Relaxed structures from a DFT study of interstitial H inside the layer in free-standing monolayer 2H-WSe2

They can include metastable forms and reference structures, such as a clean host or a free molecule. Learned potentials proposed many of the starting structures, and made any amorphous part.

A slab (HSe72W36, charge -2, net moment 1 μB), relaxed in HSE06:
109
Lattice="19.7233 0 0 -9.8616 17.0809 0 0 0 19" pbc="T T F"
Se 0.014 1.987 7.739
Se 6.504 13.227 7.736
Se 3.283 1.91 7.841
Se 6.572 1.897 7.843
Se 9.866 1.896 7.842
Se 13.165 1.888 7.844
Se 16.449 1.892 7.839
Se 8.219 4.744 7.841
Se 11.509 4.741 7.842
Se 14.797 4.744 7.841
Se 1.645 4.764 7.845
Se 4.93 4.75 7.837
Se -3.286 7.598 7.834
Se -0.004 7.601 7.836
Se 3.28 7.595 7.836
Se 6.569 7.589 7.837
Se 9.861 7.594 7.843
Se 13.151 7.592 7.84
Se -4.928 10.433 7.842
Se -1.646 10.439 7.839
Se 1.633 10.437 7.835
Se 4.915 10.428 7.845
Se 8.205 10.436 7.841
Se 11.504 10.443 7.843
Se -6.52 13.253 7.77
Se -3.281 13.285 7.842
Se -0.005 13.28 7.834
Se -4.935 16.13 7.843
Se -1.643 16.13 7.84
Se 1.646 16.128 7.841
Se 4.942 16.122 7.839
Se -1.648 4.75 7.853
Se 3.281 13.286 7.854
Se 9.837 13.29 7.876
Se 8.254 16.111 7.893
Se -8.233 16.151 7.875
W 3.301 0.021 9.5
W -0.019 0.241 9.5
W -1.589 2.835 9.5
W 8.219 2.847 9.5
W 11.514 2.841 9.5
W 14.803 2.85 9.5
W 1.616 2.861 9.5
W 4.929 2.858 9.5
W -3.296 5.713 9.5
W -0.001 5.716 9.5
W 3.292 5.707 9.5
W 6.574 5.694 9.5
W 9.862 5.693 9.5
W 13.151 5.694 9.5
W -4.925 8.536 9.5
W -1.647 8.544 9.5
W 1.637 8.544 9.5
W 4.922 8.529 9.5
W 8.207 8.536 9.5
W 11.51 8.542 9.5
W -6.562 11.4 9.5
W -3.285 11.386 9.5
W -0.005 11.388 9.5
W 3.267 11.377 9.5
W 6.548 11.406 9.5
W 9.85 11.365 9.5
W 7.996 14.13 9.5
W -8.074 14.151 9.501
W -4.936 14.217 9.5
W -1.637 14.23 9.5
W 1.622 14.231 9.5
W 4.971 14.191 9.5
H 10.205 14.984 9.501
W -3.286 17.076 9.5
W 0.001 17.079 9.5
W 3.29 17.069 9.5
W 6.58 17.077 9.5
Se -1.648 4.75 11.147
Se 3.281 13.286 11.146
Se 9.836 13.289 11.124
Se 8.254 16.111 11.107
Se -8.232 16.151 11.125
Se 3.283 1.911 11.158
Se 6.572 1.897 11.156
Se 9.866 1.896 11.158
Se 13.165 1.888 11.156
Se 16.449 1.892 11.161
Se 8.219 4.744 11.159
Se 11.509 4.741 11.158
Se 14.797 4.744 11.159
Se 1.645 4.764 11.155
Se 4.93 4.75 11.162
Se -3.286 7.598 11.166
Se -0.004 7.601 11.165
Se 3.28 7.595 11.164
Se 6.569 7.589 11.162
Se 9.861 7.594 11.156
Se 13.151 7.592 11.16
Se -4.928 10.433 11.158
Se -1.646 10.439 11.162
Se 1.633 10.437 11.165
Se 4.915 10.428 11.155
Se 8.205 10.435 11.158
Se 11.504 10.443 11.157
Se -6.52 13.254 11.231
Se -3.281 13.285 11.158
Se -0.005 13.28 11.167
Se -4.935 16.131 11.157
Se -1.643 16.13 11.16
Se 1.646 16.128 11.159
Se 4.942 16.123 11.161
Se 0.014 1.987 11.262
Se 6.504 13.227 11.264

A slab (HSe72W36, charge -2, net moment 1 μB), relaxed in HSE06:
109
Lattice="19.7233 0 0 -9.8616 17.0809 0 0 0 19" pbc="T T F"
Se 6.488 13.233 7.626
Se 0.01 1.914 7.802
Se 3.304 1.918 7.841
Se 6.588 1.903 7.84
Se 9.871 1.897 7.841
Se 13.161 1.879 7.844
Se 16.445 1.862 7.84
Se -1.648 4.727 7.847
Se 1.642 4.745 7.841
Se 11.507 4.744 7.843
Se 14.794 4.733 7.843
Se 4.933 4.754 7.84
Se 8.223 4.75 7.841
Se -3.294 7.585 7.837
Se -0.01 7.585 7.841
Se 3.274 7.588 7.833
Se 6.569 7.59 7.834
Se 9.854 7.608 7.845
Se 13.141 7.595 7.843
Se -4.946 10.44 7.848
Se -1.653 10.43 7.841
Se 1.631 10.429 7.833
Se 8.194 10.452 7.839
Se 11.482 10.46 7.839
Se -6.554 13.283 7.802
Se -3.286 13.281 7.841
Se -0.008 13.273 7.832
Se -4.903 16.134 7.841
Se -1.633 16.126 7.84
Se 1.641 16.126 7.834
Se 4.93 16.101 7.838
Se -8.147 16.171 7.817
Se 4.933 10.436 7.869
Se 3.288 13.287 7.87
Se 9.817 13.334 7.889
Se 8.241 16.064 7.89
W 3.335 0.025 9.5
W 6.594 0.004 9.5
W 0.047 0.077 9.5
W -1.626 2.818 9.5
W 1.639 2.848 9.5
W 11.516 2.84 9.5
W 14.805 2.831 9.5
W 4.946 2.859 9.5
W 8.228 2.851 9.5
W -0.003 5.688 9.5
W 3.281 5.698 9.5
W 6.577 5.698 9.5
W 9.863 5.703 9.501
W 13.149 5.692 9.5
W 16.432 5.691 9.5
W -1.655 8.532 9.5
W 1.633 8.536 9.5
W 4.92 8.504 9.5
W 8.194 8.536 9.5
W 14.79 8.535 9.5
W 11.5 8.556 9.5
W -6.59 11.414 9.5
W -3.292 11.385 9.5
W -0.008 11.378 9.5
W 3.259 11.369 9.5
W 9.841 11.393 9.5
W 6.564 11.514 9.5
W 7.9 14.049 9.5
W -8.127 14.233 9.5
W -4.93 14.227 9.5
W -1.64 14.223 9.5
W 1.607 14.241 9.5
W 5.04 14.16 9.5
H 10.088 15.309 9.499
W 0.007 17.078 9.5
W 3.271 17.059 9.5
W 6.571 17.054 9.5
Se 4.933 10.437 11.132
Se 3.288 13.287 11.13
Se 9.817 13.334 11.111
Se 8.241 16.064 11.11
Se 0.01 1.914 11.198
Se 3.304 1.917 11.159
Se 6.587 1.903 11.161
Se 9.871 1.897 11.16
Se 13.162 1.879 11.157
Se 16.445 1.862 11.16
Se -1.648 4.727 11.153
Se 1.642 4.744 11.159
Se 11.508 4.744 11.158
Se 14.794 4.733 11.158
Se 4.933 4.754 11.16
Se 8.223 4.75 11.16
Se -3.294 7.585 11.163
Se -0.01 7.584 11.16
Se 3.274 7.588 11.167
Se 6.569 7.59 11.167
Se 9.854 7.608 11.156
Se 13.142 7.595 11.158
Se -4.946 10.44 11.153
Se -1.653 10.431 11.159
Se 1.631 10.429 11.167
Se 8.194 10.452 11.161
Se 11.482 10.46 11.161
Se -6.554 13.283 11.198
Se -3.286 13.281 11.159
Se -0.008 13.273 11.168
Se -4.904 16.134 11.159
Se -1.633 16.126 11.16
Se 1.641 16.126 11.167
Se 4.931 16.101 11.162
Se -8.147 16.171 11.183
Se 6.489 13.233 11.374

A slab (HSe72W36, charge +1), relaxed in rev-vdW-DF2:
109
Lattice="19.8263 0 0 -9.9132 17.1701 0 0 0 19" pbc="T T F"
Se 0 1.911 7.813
Se 3.312 1.914 7.818
Se 6.613 1.909 7.819
Se 9.914 1.909 7.82
Se 13.215 1.91 7.821
Se 16.515 1.915 7.818
Se -1.653 4.769 7.822
Se 1.652 4.768 7.821
Se 4.959 4.77 7.818
Se 8.262 4.768 7.819
Se 11.565 4.769 7.82
Se 14.867 4.771 7.82
Se -3.305 7.631 7.822
Se -0.001 7.631 7.821
Se 3.304 7.63 7.821
Se 6.607 7.627 7.817
Se 9.913 7.626 7.819
Se 13.219 7.628 7.82
Se -4.957 10.493 7.822
Se -1.653 10.494 7.822
Se 1.651 10.493 7.821
Se 4.956 10.491 7.821
Se 8.257 10.483 7.816
Se 11.569 10.483 7.817
Se 9.913 13.321 7.802
Se -6.605 13.352 7.814
Se -3.303 13.356 7.822
Se 0 13.356 7.823
Se 3.303 13.356 7.822
Se 6.604 13.352 7.812
Se -8.232 16.232 7.802
Se -4.946 16.218 7.818
Se -1.648 16.218 7.82
Se 1.65 16.218 7.82
Se 4.947 16.218 7.819
Se 8.233 16.232 7.803
W 0 0.014 9.5
W 3.32 0.008 9.501
W 6.614 0.002 9.503
W 9.914 0.002 9.504
W 13.213 0.002 9.503
W 16.506 0.009 9.501
W 1.653 2.856 9.501
W 4.962 2.864 9.502
W 8.263 2.862 9.503
W 11.565 2.863 9.504
W 14.866 2.865 9.503
W 18.174 2.856 9.502
W 0 5.722 9.502
W 3.307 5.721 9.501
W 6.61 5.722 9.501
W 9.913 5.721 9.502
W 13.216 5.723 9.503
W 16.519 5.722 9.503
W -1.653 8.585 9.504
W 1.652 8.585 9.503
W 4.959 8.582 9.501
W 8.259 8.579 9.5
W 11.566 8.58 9.501
W 14.867 8.584 9.503
W -3.306 11.449 9.504
W 0 11.448 9.504
W 3.305 11.447 9.503
W 6.612 11.448 9.5
W 9.913 11.427 9.499
W 13.212 11.448 9.501
W -8.248 14.3 9.5
W -4.959 14.311 9.502
W -1.653 14.311 9.504
W 1.652 14.312 9.504
W 4.96 14.311 9.502
W 8.247 14.3 9.499
H 9.916 15.26 9.499
Se 0 1.91 11.188
Se 3.311 1.914 11.184
Se 6.612 1.91 11.185
Se 9.914 1.909 11.187
Se 13.215 1.91 11.186
Se 16.516 1.914 11.185
Se -1.653 4.768 11.183
Se 1.653 4.768 11.182
Se 4.959 4.771 11.185
Se 8.262 4.769 11.185
Se 11.564 4.77 11.186
Se 14.867 4.771 11.187
Se -3.305 7.631 11.185
Se 0 7.63 11.185
Se 3.305 7.63 11.183
Se 6.608 7.627 11.185
Se 9.912 7.627 11.184
Se 13.217 7.629 11.186
Se -4.959 10.493 11.184
Se -1.653 10.493 11.186
Se 1.653 10.493 11.185
Se 4.958 10.492 11.182
Se 8.257 10.483 11.184
Se 11.567 10.484 11.184
Se 9.912 13.321 11.197
Se -6.607 13.353 11.189
Se -3.305 13.356 11.185
Se 0 13.356 11.186
Se 3.305 13.355 11.184
Se 6.606 13.352 11.188
Se -8.233 16.231 11.198
Se -4.947 16.218 11.186
Se -1.649 16.218 11.187
Se 1.65 16.218 11.187
Se 4.948 16.218 11.185
Se 8.234 16.23 11.197

A slab (HSe72W36, net moment 1 μB), relaxed in rev-vdW-DF2:
109
Lattice="19.8263 0 0 -9.9132 17.1701 0 0 0 19" pbc="T T F"
Se 0.005 1.908 7.807
Se 3.324 1.925 7.818
Se 6.621 1.915 7.817
Se 9.922 1.911 7.819
Se 13.224 1.905 7.821
Se 16.527 1.901 7.819
Se -1.65 4.765 7.821
Se 1.655 4.767 7.821
Se 4.964 4.778 7.818
Se 8.268 4.775 7.819
Se 11.571 4.773 7.818
Se 14.873 4.769 7.819
Se -3.305 7.631 7.818
Se -0.002 7.629 7.82
Se 3.301 7.629 7.817
Se 6.609 7.635 7.817
Se 9.914 7.638 7.821
Se 13.219 7.634 7.819
Se -4.96 10.497 7.821
Se -1.655 10.493 7.82
Se 1.647 10.49 7.817
Se 4.952 10.49 7.824
Se 8.254 10.496 7.818
Se 11.562 10.501 7.819
Se 6.563 13.328 7.754
Se -6.606 13.359 7.806
Se -3.305 13.359 7.821
Se -0.003 13.353 7.818
Se 3.3 13.353 7.824
Se 9.905 13.356 7.824
Se -4.932 16.224 7.818
Se -1.641 16.219 7.818
Se 1.656 16.215 7.818
Se 4.956 16.208 7.818
Se 8.258 16.209 7.823
Se -8.201 16.251 7.789
W 0.056 0.02 9.5
W 3.338 0.019 9.5
W 6.627 0.009 9.5
W 9.921 0.003 9.5
W -1.643 2.851 9.5
W 1.655 2.855 9.5
W 4.973 2.873 9.5
W 8.269 2.866 9.5
W 11.573 2.866 9.5
W 14.876 2.861 9.5
W -3.303 5.723 9.5
W 0.001 5.72 9.5
W 3.308 5.724 9.5
W 6.615 5.729 9.5
W 9.92 5.727 9.5
W 13.22 5.725 9.5
W -4.957 8.586 9.5
W -1.656 8.583 9.5
W 1.651 8.584 9.5
W 4.952 8.579 9.5
W 8.256 8.592 9.5
W 11.568 8.591 9.5
W -3.307 11.449 9.5
W -0.001 11.446 9.5
W 3.295 11.441 9.5
W 9.905 11.44 9.5
W -6.613 11.46 9.5
W 6.602 11.47 9.5
W 8.128 14.233 9.5
W -8.215 14.347 9.5
W -4.961 14.314 9.5
W -1.649 14.311 9.5
W 1.644 14.308 9.5
W 4.974 14.29 9.5
H 9.947 15.278 9.5
W 3.308 17.163 9.5
W 6.599 17.166 9.5
Se 0.005 1.908 11.193
Se 3.324 1.925 11.182
Se 6.621 1.915 11.184
Se 9.922 1.911 11.181
Se 13.224 1.905 11.179
Se 16.527 1.901 11.181
Se -1.65 4.765 11.179
Se 1.655 4.767 11.179
Se 4.964 4.778 11.182
Se 8.268 4.775 11.181
Se 11.571 4.773 11.183
Se 14.873 4.769 11.182
Se -3.305 7.631 11.182
Se -0.002 7.629 11.18
Se 3.301 7.629 11.183
Se 6.609 7.635 11.183
Se 9.914 7.638 11.179
Se 13.219 7.634 11.182
Se -4.96 10.497 11.179
Se -1.655 10.493 11.18
Se 1.647 10.49 11.183
Se 4.952 10.49 11.176
Se 8.254 10.496 11.182
Se 11.562 10.501 11.181
Se 6.563 13.328 11.246
Se -6.606 13.359 11.194
Se -3.305 13.359 11.179
Se -0.003 13.353 11.183
Se 3.3 13.352 11.176
Se 9.905 13.356 11.176
Se -4.932 16.224 11.182
Se -1.641 16.219 11.182
Se 1.655 16.215 11.183
Se 4.956 16.208 11.183
Se 8.258 16.209 11.177
Se -8.201 16.251 11.212

A slab (HSe72W36, charge -1, net moment 2 μB), relaxed in r2SCAN+rVV10:
109
Lattice="19.7951 0 0 -9.8975 17.143 0 0 0 19" pbc="T T F"
Se 0.011 1.924 7.799
Se 3.315 1.92 7.837
Se 6.61 1.909 7.835
Se 9.906 1.905 7.836
Se 13.205 1.898 7.838
Se 16.504 1.891 7.836
Se -1.649 4.752 7.842
Se 1.652 4.762 7.837
Se 4.954 4.769 7.836
Se 8.254 4.765 7.836
Se 11.551 4.762 7.837
Se 14.85 4.757 7.837
Se -3.3 7.616 7.832
Se -0.005 7.614 7.835
Se 3.291 7.614 7.831
Se 6.597 7.62 7.835
Se 9.898 7.626 7.838
Se 13.197 7.622 7.838
Se -4.955 10.478 7.842
Se -1.655 10.471 7.835
Se 1.638 10.467 7.834
Se 4.935 10.462 7.842
Se 8.238 10.479 7.838
Se 11.541 10.486 7.836
Se -6.574 13.33 7.8
Se -3.296 13.332 7.837
Se -0.006 13.326 7.831
Se 3.282 13.325 7.842
Se 6.526 13.289 7.755
Se -8.189 16.222 7.815
Se -4.926 16.193 7.837
Se -1.639 16.188 7.836
Se 1.651 16.185 7.835
Se 4.948 16.177 7.838
Se 9.879 13.35 7.859
Se 8.256 16.163 7.859
W 3.338 0.02 9.5
W 6.615 0.005 9.5
W 9.905 0 9.5
W 0.033 0.078 9.5
W -1.629 2.837 9.5
W 1.646 2.856 9.5
W 4.963 2.866 9.5
W 8.257 2.86 9.5
W 11.555 2.854 9.5
W 14.855 2.851 9.5
W -3.299 5.717 9.5
W 0.001 5.712 9.5
W 3.299 5.718 9.5
W 6.604 5.717 9.5
W 9.901 5.719 9.5
W 13.2 5.714 9.5
W -4.944 8.567 9.5
W -1.656 8.566 9.5
W 1.644 8.563 9.5
W 4.937 8.556 9.5
W 8.242 8.572 9.5
W 11.548 8.579 9.5
W -3.299 11.427 9.5
W -0.008 11.425 9.5
W 3.281 11.416 9.5
W 6.575 11.449 9.5
W 9.89 11.422 9.5
W -6.603 11.453 9.5
W 8.064 14.177 9.5
W -8.163 14.272 9.5
W -4.949 14.28 9.5
W -1.644 14.28 9.5
W 1.632 14.281 9.5
W 4.957 14.252 9.5
H 10.088 15.347 9.5
W 3.299 17.134 9.5
W 6.591 17.136 9.5
Se 9.879 13.35 11.141
Se 8.256 16.163 11.141
Se 0.011 1.924 11.2
Se 3.315 1.92 11.163
Se 6.61 1.909 11.165
Se 9.906 1.905 11.163
Se 13.205 1.898 11.162
Se 16.504 1.891 11.164
Se -1.649 4.752 11.158
Se 1.652 4.762 11.162
Se 4.954 4.769 11.164
Se 8.254 4.765 11.164
Se 11.551 4.762 11.162
Se 14.85 4.757 11.162
Se -3.3 7.616 11.167
Se -0.006 7.614 11.164
Se 3.291 7.614 11.168
Se 6.597 7.62 11.165
Se 9.898 7.626 11.162
Se 13.197 7.621 11.162
Se -4.955 10.478 11.158
Se -1.655 10.471 11.164
Se 1.638 10.467 11.165
Se 4.935 10.462 11.158
Se 8.238 10.479 11.162
Se 11.541 10.486 11.164
Se -6.574 13.33 11.2
Se -3.296 13.332 11.162
Se -0.006 13.326 11.168
Se 3.282 13.325 11.158
Se 6.526 13.289 11.245
Se -8.189 16.222 11.185
Se -4.925 16.193 11.163
Se -1.639 16.188 11.164
Se 1.651 16.185 11.165
Se 4.948 16.177 11.162

A slab (HSe72W36, charge -1, net moment 2 μB), relaxed in rev-vdW-DF2:
109
Lattice="19.8263 0 0 -9.9132 17.1701 0 0 0 19" pbc="T T F"
Se 6.567 13.331 7.747
Se 0.007 1.927 7.777
Se 3.315 1.918 7.82
Se 6.615 1.912 7.817
Se 9.919 1.91 7.821
Se 13.227 1.905 7.819
Se 16.526 1.903 7.818
Se -1.65 4.761 7.825
Se 1.654 4.766 7.823
Se 4.96 4.777 7.819
Se 8.266 4.774 7.821
Se 11.569 4.772 7.821
Se 14.875 4.771 7.821
Se -3.302 7.632 7.814
Se -0.001 7.63 7.821
Se 3.303 7.631 7.814
Se 6.608 7.634 7.819
Se 9.915 7.64 7.819
Se 13.221 7.635 7.821
Se -4.962 10.499 7.825
Se -1.653 10.493 7.821
Se 1.649 10.491 7.82
Se 4.958 10.492 7.828
Se 8.258 10.494 7.818
Se 11.563 10.499 7.818
Se -6.589 13.351 7.778
Se -3.306 13.358 7.823
Se -0.001 13.353 7.814
Se 3.305 13.356 7.828
Se 9.903 13.356 7.828
Se -8.226 16.236 7.807
Se -4.943 16.22 7.82
Se -1.644 16.215 7.82
Se 1.654 16.214 7.819
Se 4.957 16.213 7.818
Se 8.258 16.206 7.829
W 3.33 0.014 9.5
W 6.62 0.005 9.5
W 9.919 0.003 9.5
W 16.511 0.002 9.5
W 0.017 0.081 9.5
W -1.631 2.841 9.5
W 1.642 2.852 9.5
W 4.967 2.869 9.5
W 8.264 2.864 9.5
W 11.575 2.86 9.5
W 14.876 2.861 9.5
W -3.302 5.731 9.5
W 0.003 5.722 9.5
W 3.306 5.731 9.5
W 6.614 5.727 9.5
W 9.917 5.733 9.5
W 13.22 5.725 9.5
W -4.948 8.583 9.5
W -1.657 8.582 9.5
W 1.656 8.581 9.5
W 4.95 8.576 9.5
W 8.259 8.587 9.5
W 11.568 8.591 9.5
W -3.304 11.449 9.5
W 3.298 11.443 9.5
W 9.91 11.436 9.5
W -6.616 11.475 9.5
W -0.002 11.452 9.5
W 6.609 11.481 9.5
W 8.127 14.231 9.5
W -8.183 14.282 9.5
W -4.97 14.305 9.5
W -1.645 14.306 9.5
W 1.641 14.308 9.5
W 4.987 14.291 9.5
H 10 15.317 9.5
W 3.305 17.168 9.5
Se 0.007 1.927 11.223
Se 3.315 1.918 11.18
Se 6.615 1.912 11.182
Se 9.919 1.91 11.179
Se 13.226 1.905 11.181
Se 16.526 1.903 11.182
Se -1.65 4.761 11.174
Se 1.654 4.766 11.177
Se 4.96 4.777 11.18
Se 8.266 4.774 11.179
Se 11.569 4.772 11.178
Se 14.875 4.771 11.179
Se -3.302 7.632 11.185
Se -0.001 7.63 11.179
Se 3.303 7.631 11.186
Se 6.608 7.634 11.181
Se 9.915 7.64 11.181
Se 13.221 7.635 11.178
Se -4.962 10.499 11.174
Se -1.653 10.493 11.179
Se 1.649 10.491 11.18
Se 4.958 10.492 11.172
Se 8.258 10.494 11.182
Se 11.563 10.499 11.182
Se -6.589 13.351 11.222
Se -3.306 13.358 11.177
Se -0.001 13.353 11.186
Se 3.305 13.356 11.172
Se 9.903 13.356 11.172
Se -8.226 16.237 11.193
Se -4.942 16.22 11.18
Se -1.644 16.215 11.18
Se 1.654 16.214 11.181
Se 4.957 16.213 11.182
Se 8.258 16.206 11.171
Se 6.567 13.331 11.253

A slab (HSe72W36, charge -2, net moment 1 μB), relaxed in rev-vdW-DF2:
109
Lattice="19.8263 0 0 -9.9132 17.1701 0 0 0 19" pbc="T T F"
Se 6.55 13.321 7.588
Se 0.007 1.912 7.792
Se 3.323 1.929 7.822
Se 6.624 1.916 7.816
Se 9.923 1.91 7.821
Se 13.232 1.896 7.817
Se 16.529 1.876 7.818
Se -1.653 4.754 7.827
Se 1.653 4.768 7.821
Se 4.96 4.781 7.821
Se 8.268 4.777 7.821
Se 11.568 4.771 7.826
Se 14.875 4.762 7.824
Se -3.308 7.629 7.815
Se -0.005 7.628 7.822
Se 3.296 7.632 7.808
Se 6.607 7.63 7.813
Se 9.911 7.65 7.818
Se 13.214 7.639 7.824
Se -4.97 10.5 7.827
Se -1.657 10.49 7.822
Se 1.651 10.492 7.818
Se 8.238 10.502 7.819
Se 11.542 10.514 7.819
Se -0.004 13.347 7.808
Se -6.602 13.358 7.791
Se -3.305 13.355 7.821
Se -4.928 16.221 7.822
Se -1.64 16.213 7.821
Se 1.651 16.215 7.813
Se 4.953 16.191 7.819
Se -8.192 16.256 7.79
Se 4.98 10.499 7.856
Se 3.322 13.371 7.856
Se 9.871 13.391 7.854
Se 8.271 16.161 7.853
W 0.049 0.047 9.5
W 3.348 0.025 9.5
W 6.63 0.011 9.5
W 9.922 0.002 9.5
W 14.882 2.848 9.5
W 18.188 2.831 9.5
W 1.648 2.86 9.5
W 4.977 2.874 9.5
W 8.269 2.866 9.5
W 11.582 2.853 9.5
W -3.304 5.727 9.5
W 0.002 5.719 9.5
W 3.299 5.734 9.5
W 6.615 5.73 9.5
W 9.915 5.742 9.5
W 13.221 5.725 9.5
W 4.949 8.545 9.5
W -4.953 8.583 9.5
W -1.663 8.579 9.5
W 1.652 8.582 9.5
W 8.246 8.573 9.5
W 11.56 8.603 9.5
W -3.307 11.45 9.5
W -0.003 11.448 9.5
W 3.292 11.439 9.5
W 9.89 11.45 9.5
W 13.199 11.474 9.5
W 6.626 11.607 9.5
W 7.966 14.138 9.5
W 5.104 14.243 9.5
W -8.195 14.327 9.5
W -4.96 14.305 9.5
W -1.645 14.298 9.5
W 1.614 14.322 9.5
H 10.079 15.356 9.499
W 6.6 17.148 9.5
W 3.286 17.163 9.5
Se 4.98 10.499 11.145
Se 3.322 13.371 11.145
Se 9.871 13.391 11.146
Se 8.271 16.161 11.146
Se 0.007 1.911 11.208
Se 3.323 1.929 11.178
Se 6.623 1.916 11.184
Se 9.923 1.91 11.18
Se 13.233 1.896 11.183
Se 16.529 1.876 11.182
Se -1.653 4.753 11.173
Se 1.653 4.768 11.179
Se 4.96 4.781 11.179
Se 8.268 4.777 11.179
Se 11.568 4.771 11.175
Se 14.875 4.762 11.177
Se -3.308 7.629 11.185
Se -0.005 7.628 11.178
Se 3.296 7.631 11.192
Se 6.607 7.63 11.187
Se 9.911 7.65 11.183
Se 13.214 7.639 11.177
Se -4.97 10.5 11.173
Se -1.657 10.49 11.178
Se 1.651 10.492 11.183
Se 8.238 10.503 11.181
Se 11.542 10.514 11.182
Se -0.004 13.346 11.192
Se -6.602 13.358 11.208
Se -3.305 13.355 11.179
Se -4.928 16.221 11.178
Se -1.64 16.213 11.18
Se 1.651 16.215 11.187
Se 4.953 16.191 11.181
Se -8.192 16.256 11.209
Se 6.551 13.321 11.412
